Relaxed structures: Fm-3m Pd(100) on Fm-3m CaSe(100)

9 cells of Pd(100) on 4 of CaSe(100), with [01-1] along [011]; the film is strained by +1.3% and +1.3% in the plane and −2.0% along its normal. The learned potential PET-MAD placed the film on the substrate, for up to three pairs of terminations. DFT then relaxed up to 6 Å on each side of the interface, with the rest of the substrate held and the rest of the film rigid, and the same atoms of each slab alone.

The interface (Ca28Pd54Se28), relaxed in r2SCAN+rVV10:
110
Lattice="8.3727 0 0 0 8.3727 0 0 0 43.2" pbc="T T F"
Se 2.094 2.092 6.798
Se 6.28 2.092 6.798
Se 2.094 6.279 6.798
Se 6.28 6.279 6.798
Ca 0.001 4.185 6.91
Ca 4.187 4.185 6.91
Ca 0.001 8.372 6.91
Ca 4.187 8.372 6.91
Se 4.185 -0.001 9.805
Se 8.371 -0.001 9.805
Ca 2.094 2.093 9.763
Ca 6.28 2.093 9.763
Se 4.185 4.186 9.805
Se 8.371 4.186 9.805
Ca 2.094 6.279 9.763
Ca 6.28 6.279 9.763
Ca 0 0 12.742
Ca 4.186 0 12.742
Se 2.093 2.093 12.742
Se 6.279 2.093 12.742
Ca 0 4.186 12.742
Ca 4.186 4.186 12.742
Se 2.093 6.279 12.742
Se 6.279 6.279 12.742
Se 0 0 15.703
Se 4.186 0 15.703
Ca 2.093 2.093 15.703
Ca 6.279 2.093 15.703
Se 0 4.186 15.703
Se 4.186 4.186 15.703
Ca 2.093 6.279 15.703
Ca 6.279 6.279 15.703
Ca 0 0 18.663
Ca 4.186 0 18.663
Se 2.093 2.093 18.663
Se 6.279 2.093 18.663
Ca 0 4.186 18.663
Ca 4.186 4.186 18.663
Se 2.093 6.279 18.663
Se 6.279 6.279 18.663
Ca 6.282 2.095 21.545
Ca 2.097 2.095 21.628
Se 0.015 4.199 21.601
Se 4.178 4.201 21.602
Ca 6.284 6.282 21.629
Se 0.015 8.364 21.602
Se 4.177 8.362 21.603
Ca 2.095 6.281 21.658
Se 6.282 2.096 24.381
Ca 4.236 0.045 24.532
Ca 8.336 0.053 24.531
Ca 4.239 4.149 24.531
Ca 8.333 4.142 24.53
Se 2.106 2.098 24.64
Se 6.289 6.286 24.64
Se 2.095 6.282 24.881
Pd 6.315 2.107 26.831
Pd 0.732 2.107 26.866
Pd 3.526 2.107 26.871
Pd 6.314 4.896 26.868
Pd 6.313 7.691 26.869
Pd 0.767 4.928 27.026
Pd 3.499 4.929 27.041
Pd 0.767 7.661 27.031
Pd 3.499 7.66 27.047
Pd 4.932 0.723 28.828
Pd 7.704 0.721 28.821
Pd 4.931 3.493 28.825
Pd 7.704 3.495 28.818
Pd 2.129 0.741 28.9
Pd 2.129 3.476 28.898
Pd 4.952 6.293 28.903
Pd 7.686 6.293 28.895
Pd 2.128 6.293 28.995
Pd 6.319 2.108 30.741
Pd 0.717 2.108 30.776
Pd 3.543 2.108 30.777
Pd 0.721 4.884 30.794
Pd 3.54 4.885 30.795
Pd 6.318 4.881 30.776
Pd 0.721 7.704 30.794
Pd 3.54 7.703 30.795
Pd 6.318 7.707 30.777
Pd 2.131 0.712 32.667
Pd 4.922 0.712 32.667
Pd 7.713 0.712 32.667
Pd 2.131 3.503 32.667
Pd 4.922 3.503 32.667
Pd 7.713 3.503 32.667
Pd 2.131 6.294 32.667
Pd 4.922 6.294 32.667
Pd 7.713 6.294 32.667
Pd 0.735 2.108 34.557
Pd 3.526 2.108 34.557
Pd 6.317 2.108 34.557
Pd 0.735 4.899 34.557
Pd 3.526 4.899 34.557
Pd 6.317 4.899 34.557
Pd 0.735 7.689 34.557
Pd 3.526 7.689 34.557
Pd 6.317 7.689 34.557
Pd 2.132 0.713 36.437
Pd 4.923 0.713 36.437
Pd 7.714 0.713 36.437
Pd 2.132 3.504 36.437
Pd 4.923 3.504 36.437
Pd 7.714 3.504 36.437
Pd 2.132 6.295 36.437
Pd 4.923 6.295 36.437
Pd 7.714 6.295 36.437

The strained slab of Fm-3m Pd(100) alone (Pd54), relaxed in r2SCAN+rVV10:
54
Lattice="8.3727 0 0 0 8.3727 0 0 0 23.04" pbc="T T F"
Pd 0.738 2.112 6.796
Pd 3.527 2.111 6.796
Pd 6.319 2.111 6.796
Pd 0.737 4.902 6.797
Pd 3.528 4.902 6.796
Pd 6.321 4.902 6.796
Pd 0.737 7.693 6.798
Pd 3.529 7.693 6.796
Pd 6.319 7.692 6.796
Pd 2.132 0.715 8.687
Pd 4.923 0.715 8.687
Pd 7.714 0.714 8.687
Pd 2.132 3.506 8.688
Pd 4.923 3.506 8.687
Pd 7.713 3.505 8.688
Pd 2.133 6.296 8.687
Pd 4.923 6.296 8.687
Pd 7.714 6.296 8.688
Pd 0.736 2.109 10.575
Pd 3.526 2.109 10.574
Pd 6.317 2.109 10.574
Pd 0.736 4.9 10.575
Pd 3.527 4.9 10.575
Pd 6.317 4.9 10.575
Pd 0.736 7.691 10.575
Pd 3.527 7.692 10.575
Pd 6.318 7.691 10.575
Pd 2.131 0.713 12.466
Pd 4.922 0.713 12.466
Pd 7.713 0.713 12.466
Pd 2.131 3.504 12.466
Pd 4.922 3.504 12.466
Pd 7.713 3.504 12.466
Pd 2.131 6.295 12.466
Pd 4.922 6.295 12.466
Pd 7.713 6.295 12.466
Pd 0.736 2.108 14.356
Pd 3.526 2.108 14.356
Pd 6.317 2.108 14.356
Pd 0.736 4.899 14.356
Pd 3.526 4.899 14.356
Pd 6.317 4.899 14.356
Pd 0.736 7.69 14.356
Pd 3.526 7.69 14.356
Pd 6.317 7.69 14.356
Pd 2.132 0.713 16.235
Pd 4.923 0.713 16.235
Pd 7.714 0.713 16.235
Pd 2.132 3.504 16.235
Pd 4.923 3.504 16.235
Pd 7.714 3.504 16.235
Pd 2.132 6.295 16.235
Pd 4.923 6.295 16.235
Pd 7.714 6.295 16.235
